Relaxed structures from a DFT study of interstitial Mo at the 30° Shockley partial in Si (Fd-3m)

They can include metastable forms and reference structures, such as a clean host or a free molecule. Learned potentials proposed many of the starting structures, and made any amorphous part.

The defect in the dipole's cell (MoSi576, charge +1, net moment 1 μB), relaxed in r2SCAN:
577
Lattice="20.5541 -18.8822 0.9265 19.5229 18.8822 -0.7957 0 0 15.3992" pbc="T T T"
Si 11.992 9.031 -0.319
Si 27.567 9.822 -0.257
Si 16.497 5.887 -0.15
Si 25.371 6.69 -0.184
Si 25.357 9.034 -0.186
Si 14.235 9.803 -0.205
Si 14.265 12.168 -0.187
Si 16.546 3.531 -0.083
Si 23.215 3.535 -0.073
Si 23.166 5.888 -0.123
Si 18.721 6.668 -0.121
Si 18.705 9.024 -0.137
Si 20.928 9.809 -0.132
Si 20.94 12.165 -0.104
Si 16.505 12.949 -0.116
Si 23.159 12.953 -0.129
Si 23.197 15.308 -0.064
Si 21.01 2.741 -0.044
Si 16.568 15.309 -0.044
Si 18.809 16.106 -0.018
Si 12.38 -0.411 0.142
Si 18.913 -0.4 0.085
Si 14.55 0.389 0.07
Si 21.118 0.388 0.062
Si 25.756 -2.747 0.247
Si 12.424 -2.779 0.268
Si 28.091 -6.662 0.399
Si 10.29 -6.035 0.437
Si 10.286 -3.727 0.438
Si 30.331 -3.446 0.434
Si 30.327 -5.839 0.499
Si 8.051 -6.727 0.562
Si 5.88 -2.77 0.673
Si 32.622 -2.773 0.804
Si 5.957 -0.39 0.849
Si 3.794 0.411 0.941
Si 39.558 -0.408 1.07
Si 37.366 0.395 1.119
Si 32.974 -0.447 1.161
Si 4.066 2.766 1.163
Si 6.334 3.531 1.244
Si 6.377 5.896 1.319
Si 33.098 3.583 1.434
Si 33.131 5.929 1.469
Si 8.626 6.649 1.518
Si 30.876 2.844 1.581
Si 28.697 6.705 1.606
Si 28.692 9.052 1.643
Si 10.875 9.842 1.579
Si 9.189 -0.625 1.719
Si 10.949 2.694 1.681
Si 13.134 5.88 1.681
Si 26.488 5.926 1.73
Si 15.358 9.027 1.736
Si 13.171 3.517 1.763
Si 26.527 3.583 1.757
Si 19.838 5.882 1.812
Si 15.365 6.666 1.759
Si 22.054 6.668 1.802
Si 22.035 9.02 1.789
Si 17.589 9.808 1.784
Si 24.25 9.804 1.752
Si 17.61 12.167 1.812
Si 24.254 12.152 1.777
Si 19.839 12.954 1.829
Si 28.852 -0.405 1.851
Si 24.48 0.402 1.921
Si 31.005 0.515 1.852
Si 17.674 2.743 1.864
Si 24.338 2.756 1.853
Si 19.89 3.528 1.869
Si 19.892 15.31 1.9
Si 22.117 16.109 1.884
Si 15.595 -0.401 2.043
Si 22.271 -0.4 1.98
Si 11.248 0.368 2.039
Si 17.799 0.39 2.005
Si 17.96 -16.118 2.098
Si 20.188 -15.32 2.08
Si 20.177 -3.537 2.113
Si 15.725 -2.755 2.129
Si 22.396 -2.754 2.116
Si 20.239 -12.964 2.151
Si 15.821 -12.166 2.202
Si 22.469 -12.18 2.168
Si 15.82 -9.814 2.229
Si 22.486 -9.821 2.197
Si 18.037 -9.03 2.193
Si 24.719 -9.043 2.244
Si 18.015 -6.676 2.18
Si 24.707 -6.681 2.221
Si 13.572 -5.907 2.244
Si 20.233 -5.892 2.17
Si 13.527 -3.554 2.194
Si 26.902 -3.537 2.208
Si 11.39 -9.066 2.349
Si 26.94 -5.898 2.298
Si 9.172 -2.884 2.33
Si 29.127 -2.715 2.296
Si 29.201 -9.85 2.402
Si 11.376 -6.727 2.373
Si 31.451 -6.656 2.463
Si 6.942 -5.954 2.503
Si 6.963 -3.616 2.548
Si 33.707 -5.924 2.658
Si 33.764 -3.565 2.728
Si 7.26 0.367 2.698
Si 36.023 -2.775 2.814
Si 2.726 -0.405 2.858
Si 0.538 0.4 2.909
Si 36.276 -0.415 3.035
Si 34.096 0.387 3.111
Si 7.478 2.707 3.151
Si 34.175 2.759 3.315
Si 32.062 6.719 3.424
Si 9.747 3.434 3.537
Si 9.752 5.825 3.477
Si 11.993 9.031 3.532
Mo 29.713 1.388 3.644
Si 29.788 3.762 3.56
Si 29.81 6.069 3.564
Si 11.987 6.649 3.578
Si 27.578 9.812 3.588
Si 14.315 2.736 3.729
Si 27.539 2.852 3.721
Si 16.492 5.882 3.7
Si 23.173 5.888 3.725
Si 18.717 6.665 3.729
Si 25.383 6.681 3.675
Si 18.705 9.022 3.711
Si 25.363 9.031 3.667
Si 14.233 9.808 3.65
Si 20.928 9.809 3.717
Si 14.259 12.176 3.675
Si 20.947 12.166 3.743
Si 16.499 12.952 3.739
Si 23.168 12.954 3.717
Si 27.606 0.376 3.813
Si 21.018 2.743 3.803
Si 16.54 3.525 3.768
Si 23.224 3.534 3.778
Si 16.556 15.311 3.816
Si 23.218 15.311 3.78
Si 18.794 16.106 3.838
Si 18.952 -0.398 3.92
Si 25.459 -0.44 3.919
Si 14.438 0.386 3.95
Si 21.156 0.391 3.899
Si 21.278 -16.114 3.996
Si 16.869 -15.321 4.047
Si 23.52 -15.32 4.021
Si 19.056 -2.751 4.028
Si 12.226 -0.429 4.048
Si 16.912 -12.964 4.112
Si 23.577 -12.961 4.096
Si 19.134 -12.176 4.085
Si 19.143 -9.819 4.115
Si 21.368 -9.036 4.119
Si 21.348 -6.679 4.104
Si 16.904 -5.894 4.106
Si 23.576 -5.905 4.132
Si 16.848 -3.541 4.053
Si 23.516 -3.548 4.067
Si 12.417 -2.776 4.124
Si 25.749 -2.782 4.108
Si 25.819 -12.186 4.161
Si 12.51 -9.828 4.246
Si 25.845 -9.818 4.183
Si 14.718 -9.031 4.166
Si 14.693 -6.681 4.157
Si 28.085 -9.039 4.3
Si 28.094 -6.657 4.252
Si 10.246 -5.916 4.294
Si 10.227 -3.555 4.301
Si 30.347 -3.439 4.284
Si 8.046 -6.723 4.409
Si 30.332 -5.834 4.351
Si 5.921 -2.79 4.514
Si 6.138 -0.428 4.636
Si 32.646 -2.782 4.655
Si 3.931 0.393 4.743
Si 39.501 -0.408 4.948
Si 37.308 0.397 5.015
Si 4.085 2.757 5.002
Si 33.125 -0.49 5.06
Si 6.348 3.521 5.077
Si 6.386 5.889 5.16
Si 33.113 3.612 5.261
Si 33.142 5.951 5.339
Si 31.114 0.527 5.354
Si 8.631 6.647 5.363
Si 10.875 9.843 5.429
Si 10.921 2.68 5.545
Si 30.923 2.839 5.531
Si 13.125 5.869 5.533
Si 28.684 6.721 5.532
Si 28.686 9.063 5.506
Si 13.156 3.501 5.616
Si 26.482 5.913 5.604
Si 15.36 6.658 5.609
Si 22.055 6.666 5.65
Si 15.357 9.02 5.584
Si 22.035 9.019 5.637
Si 17.589 9.803 5.632
Si 24.249 9.802 5.602
Si 24.25 12.15 5.63
Si 17.679 2.743 5.709
Si 24.314 2.753 5.723
Si 19.893 3.528 5.717
Si 26.504 3.562 5.682
Si 19.84 5.882 5.659
Si 17.615 12.163 5.658
Si 19.843 12.952 5.675
Si 19.901 15.309 5.742
Si 22.127 16.11 5.723
Si 15.63 -0.402 5.847
Si 28.989 -0.304 5.819
Si 17.826 0.391 5.825
Si 20.182 -15.318 5.933
Si 22.236 -0.405 5.856
Si 24.431 0.401 5.856
Si 17.952 -16.116 5.954
Si 20.236 -12.961 6.003
Si 22.466 -12.173 6.02
Si 22.487 -9.813 6.048
Si 18.039 -9.027 6.045
Si 18.013 -6.674 6.035
Si 20.23 -5.893 6.023
Si 13.534 -3.557 6.042
Si 20.172 -3.539 5.966
Si 15.731 -2.756 5.971
Si 22.389 -2.757 5.975
Si 11.091 0.348 5.987
Si 15.83 -12.157 6.055
Si 15.823 -9.808 6.083
Si 24.722 -9.033 6.096
Si 24.716 -6.668 6.073
Si 13.577 -5.91 6.087
Si 26.953 -5.878 6.149
Si 26.924 -3.508 6.072
Si 29.159 -2.67 6.131
Si 11.389 -9.07 6.178
Si 11.379 -6.732 6.174
Si 29.203 -9.852 6.251
Si 31.449 -6.655 6.318
Si 9.146 -2.874 6.306
Si 6.937 -5.957 6.356
Si 6.946 -3.62 6.425
Si 33.7 -5.911 6.524
Si 33.744 -3.546 6.61
Si 7.097 0.396 6.649
Si 36.009 -2.77 6.679
Si 2.784 -0.403 6.652
Si 0.591 0.399 6.716
Si 9.145 -0.622 6.961
Si 36.227 -0.412 6.955
Si 7.45 2.726 7.021
Si 34.039 0.403 7.063
Si 34.164 2.776 7.163
Si 9.746 5.831 7.331
Si 32.027 6.723 7.283
Si 9.733 3.442 7.393
Si 29.817 5.944 7.421
Si 11.983 6.65 7.428
Si 11.993 9.03 7.38
Si 27.564 9.826 7.44
Si 29.809 3.599 7.45
Si 16.498 5.885 7.548
Si 25.37 6.684 7.535
Si 25.357 9.03 7.52
Si 14.235 9.803 7.498
Si 14.267 12.168 7.52
Si 14.328 2.735 7.574
Si 27.634 2.783 7.59
Si 16.547 3.53 7.615
Si 23.205 3.534 7.643
Si 23.163 5.887 7.579
Si 18.722 6.667 7.577
Si 18.707 9.023 7.561
Si 20.929 9.808 7.566
Si 20.942 12.164 7.594
Si 16.508 12.947 7.585
Si 23.16 12.952 7.568
Si 23.198 15.308 7.633
Si 27.784 0.438 7.689
Si 21.003 2.74 7.659
Si 16.571 15.305 7.659
Si 18.813 16.105 7.683
Si 21.29 -16.115 7.838
Si 12.38 -0.412 7.84
Si 18.909 -0.4 7.781
Si 25.596 -0.397 7.76
Si 14.551 0.388 7.767
Si 21.112 0.388 7.765
Si 16.864 -15.317 7.9
Si 23.53 -15.322 7.861
Si 23.582 -12.963 7.939
Si 19.135 -12.173 7.938
Si 16.839 -3.538 7.906
Si 23.529 -3.538 7.917
Si 19.047 -2.753 7.88
Si 16.914 -12.96 7.967
Si 25.824 -12.193 8.005
Si 19.147 -9.817 7.966
Si 25.846 -9.823 8.03
Si 14.709 -9.032 8.018
Si 21.371 -9.033 7.97
Si 14.683 -6.682 8.011
Si 21.354 -6.676 7.954
Si 16.894 -5.892 7.958
Si 23.58 -5.895 7.982
Si 12.423 -2.779 7.966
Si 25.753 -2.747 7.957
Si 12.494 -9.815 8.101
Si 28.084 -9.041 8.148
Si 28.09 -6.66 8.104
Si 10.289 -6.035 8.137
Si 10.286 -3.727 8.137
Si 30.33 -3.439 8.141
Si 30.324 -5.833 8.201
Si 8.049 -6.724 8.256
Si 5.881 -2.77 8.37
Si 32.603 -2.717 8.522
Si 5.959 -0.39 8.544
Si 3.797 0.412 8.635
Si 39.588 -0.412 8.774
Si 37.408 0.395 8.835
Si 4.066 2.766 8.861
Si 6.334 3.531 8.942
Si 32.833 -0.374 8.964
Si 6.378 5.896 9.018
Si 33.115 3.605 9.131
Si 33.136 5.944 9.182
Si 8.627 6.648 9.217
Si 28.684 6.743 9.334
Si 28.682 9.075 9.344
Si 10.876 9.841 9.277
Si 9.188 -0.624 9.416
Si 10.949 2.694 9.38
Si 30.903 2.889 9.375
Si 13.135 5.879 9.379
Si 26.493 5.911 9.448
Si 15.36 9.023 9.434
Si 13.172 3.516 9.461
Si 26.524 3.561 9.509
Si 19.836 5.882 9.512
Si 15.367 6.663 9.458
Si 22.052 6.668 9.504
Si 22.035 9.021 9.489
Si 17.591 9.805 9.483
Si 24.249 9.807 9.454
Si 17.614 12.163 9.511
Si 24.253 12.155 9.476
Si 19.842 12.951 9.529
Si 17.671 2.742 9.564
Si 24.332 2.749 9.564
Si 19.885 3.527 9.572
Si 19.897 15.307 9.599
Si 22.121 16.108 9.582
Si 15.594 -0.401 9.742
Si 22.253 -0.402 9.687
Si 28.828 -0.374 9.653
Si 11.248 0.368 9.737
Si 17.798 0.39 9.704
Si 24.449 0.396 9.658
Si 17.97 -16.116 9.796
Si 20.194 -15.318 9.778
Si 20.175 -3.538 9.814
Si 15.725 -2.754 9.829
Si 22.391 -2.754 9.82
Si 20.243 -12.961 9.851
Si 15.824 -12.157 9.906
Si 22.472 -12.178 9.868
Si 15.823 -9.809 9.931
Si 22.487 -9.819 9.897
Si 18.039 -9.027 9.893
Si 24.72 -9.04 9.944
Si 18.015 -6.674 9.881
Si 24.709 -6.678 9.923
Si 13.572 -5.905 9.944
Si 20.232 -5.892 9.871
Si 13.527 -3.552 9.893
Si 26.902 -3.527 9.921
Si 30.895 0.619 9.945
Si 26.94 -5.89 10
Si 9.172 -2.884 10.028
Si 29.125 -2.702 9.998
Si 29.201 -9.851 10.101
Si 11.386 -9.06 10.054
Si 11.376 -6.723 10.074
Si 31.453 -6.658 10.16
Si 6.942 -5.952 10.2
Si 6.963 -3.615 10.245
Si 33.704 -5.909 10.356
Si 33.752 -3.545 10.427
Si 7.259 0.366 10.397
Si 36.021 -2.777 10.512
Si 2.744 -0.407 10.558
Si 0.562 0.399 10.609
Si 36.305 -0.423 10.731
Si 34.138 0.38 10.809
Si 7.478 2.707 10.851
Si 34.201 2.761 11.006
Si 32.027 6.717 11.125
Si 9.747 3.433 11.236
Si 9.752 5.824 11.176
Si 11.993 9.029 11.23
Si 29.786 3.724 11.259
Si 29.786 6.032 11.253
Si 11.987 6.648 11.277
Si 14.234 9.806 11.345
Si 27.573 9.828 11.291
Si 14.313 2.736 11.429
Si 27.647 2.775 11.419
Si 16.492 5.881 11.4
Si 23.172 5.888 11.427
Si 18.717 6.665 11.429
Si 25.379 6.687 11.377
Si 18.706 9.022 11.411
Si 25.362 9.035 11.368
Si 20.929 9.809 11.417
Si 14.261 12.172 11.364
Si 20.948 12.166 11.443
Si 16.502 12.948 11.436
Si 23.168 12.956 11.417
Si 27.69 0.408 11.539
Si 21.013 2.743 11.505
Si 16.538 3.524 11.469
Si 23.217 3.535 11.482
Si 16.56 15.306 11.509
Si 23.22 15.312 11.48
Si 18.798 16.104 11.535
Si 18.944 -0.398 11.622
Si 25.519 -0.398 11.615
Si 14.438 0.386 11.65
Si 21.143 0.39 11.604
Si 21.282 -16.114 11.695
Si 16.885 -15.316 11.744
Si 23.522 -15.319 11.721
Si 19.054 -2.751 11.728
Si 12.226 -0.428 11.748
Si 16.919 -12.959 11.811
Si 23.578 -12.961 11.796
Si 19.139 -12.172 11.785
Si 19.146 -9.816 11.814
Si 21.37 -9.034 11.818
Si 21.35 -6.678 11.804
Si 16.903 -5.893 11.806
Si 23.575 -5.899 11.832
Si 16.847 -3.541 11.753
Si 23.522 -3.543 11.766
Si 12.417 -2.774 11.824
Si 25.741 -2.745 11.806
Si 25.82 -12.186 11.861
Si 12.51 -9.834 11.946
Si 25.844 -9.819 11.882
Si 14.714 -9.029 11.866
Si 14.693 -6.68 11.857
Si 28.085 -9.04 11.998
Si 28.093 -6.66 11.95
Si 10.245 -5.912 11.995
Si 30.332 -5.841 12.046
Si 10.227 -3.552 12.001
Si 30.347 -3.453 11.983
Si 8.043 -6.712 12.111
Si 5.923 -2.792 12.215
Si 32.635 -2.743 12.347
Si 6.142 -0.43 12.339
Si 3.936 0.392 12.448
Si 30.941 0.612 12.41
Si 39.525 -0.411 12.643
Si 32.995 -0.412 12.696
Si 37.342 0.395 12.697
Si 4.086 2.757 12.703
Si 6.348 3.521 12.777
Si 6.386 5.889 12.86
Si 33.131 3.61 12.953
Si 33.141 5.947 13.024
Si 30.93 2.862 13.076
Si 8.631 6.646 13.063
Si 10.875 9.84 13.127
Si 10.921 2.68 13.246
Si 13.124 5.87 13.233
Si 28.684 6.74 13.204
Si 28.683 9.072 13.205
Si 13.155 3.502 13.317
Si 26.524 3.556 13.333
Si 26.491 5.909 13.294
Si 15.359 6.658 13.308
Si 22.054 6.668 13.35
Si 15.357 9.02 13.282
Si 22.034 9.02 13.338
Si 17.589 9.804 13.332
Si 24.246 9.809 13.3
Si 24.249 12.154 13.331
Si 28.986 -0.354 13.376
Si 17.678 2.744 13.411
Si 24.331 2.748 13.41
Si 19.891 3.529 13.418
Si 19.839 5.883 13.36
Si 17.614 12.163 13.358
Si 19.843 12.952 13.375
Si 19.901 15.309 13.442
Si 22.128 16.11 13.423
Si 15.629 -0.402 13.549
Si 17.824 0.392 13.528
Si 24.428 0.394 13.528
Si 20.186 -15.317 13.634
Si 22.236 -0.404 13.554
Si 17.96 -16.118 13.652
Si 20.238 -12.96 13.703
Si 15.828 -12.156 13.749
Si 22.468 -12.173 13.72
Si 22.487 -9.814 13.747
Si 18.039 -9.026 13.744
Si 18.013 -6.674 13.734
Si 20.23 -5.893 13.722
Si 13.534 -3.556 13.742
Si 20.172 -3.539 13.666
Si 15.731 -2.755 13.671
Si 22.387 -2.755 13.671
Si 11.091 0.349 13.688
Si 15.824 -9.808 13.78
Si 24.721 -9.034 13.795
Si 24.716 -6.671 13.771
Si 13.577 -5.908 13.786
Si 26.95 -5.88 13.845
Si 26.919 -3.512 13.76
Si 29.154 -2.685 13.828
Si 29.202 -9.854 13.949
Si 11.388 -9.067 13.875
Si 11.38 -6.73 13.873
Si 31.449 -6.66 14.011
Si 9.146 -2.873 14.008
Si 6.937 -5.957 14.062
Si 6.946 -3.62 14.129
Si 33.701 -5.918 14.208
Si 33.75 -3.556 14.277
Si 36.01 -2.776 14.367
Si 2.784 -0.403 14.357
Si 0.591 0.398 14.421
Si 7.098 0.395 14.352
Si 36.221 -0.414 14.599
Si 9.146 -0.621 14.664
Si 34.038 0.415 14.656
Si 7.449 2.726 14.722
Si 34.163 2.775 14.86
Si 9.745 5.831 15.031
Si 32.028 6.715 14.968
Si 9.732 3.443 15.093
Si 29.819 3.573 15.053
Si 29.823 5.923 15.073
Si 11.983 6.651 15.129
Si 27.642 2.773 15.243
Si 27.829 0.427 15.296
Si 14.327 2.736 15.275
Si 25.626 -0.398 15.415
Si 21.289 -16.115 15.54
Si 16.864 -15.319 15.598
Si 23.53 -15.323 15.562
Si 23.582 -12.964 15.639
Si 19.134 -12.175 15.636
Si 16.84 -3.539 15.605
Si 23.53 -3.537 15.611
Si 19.048 -2.752 15.579
Si 16.912 -12.962 15.661
Si 25.824 -12.193 15.705
Si 19.146 -9.818 15.664
Si 25.845 -9.824 15.729
Si 14.708 -9.034 15.715
Si 21.37 -9.033 15.669
Si 14.683 -6.684 15.709
Si 21.354 -6.676 15.652
Si 16.894 -5.893 15.658
Si 23.581 -5.895 15.679
Si 12.495 -9.82 15.794
Si 28.085 -9.042 15.846
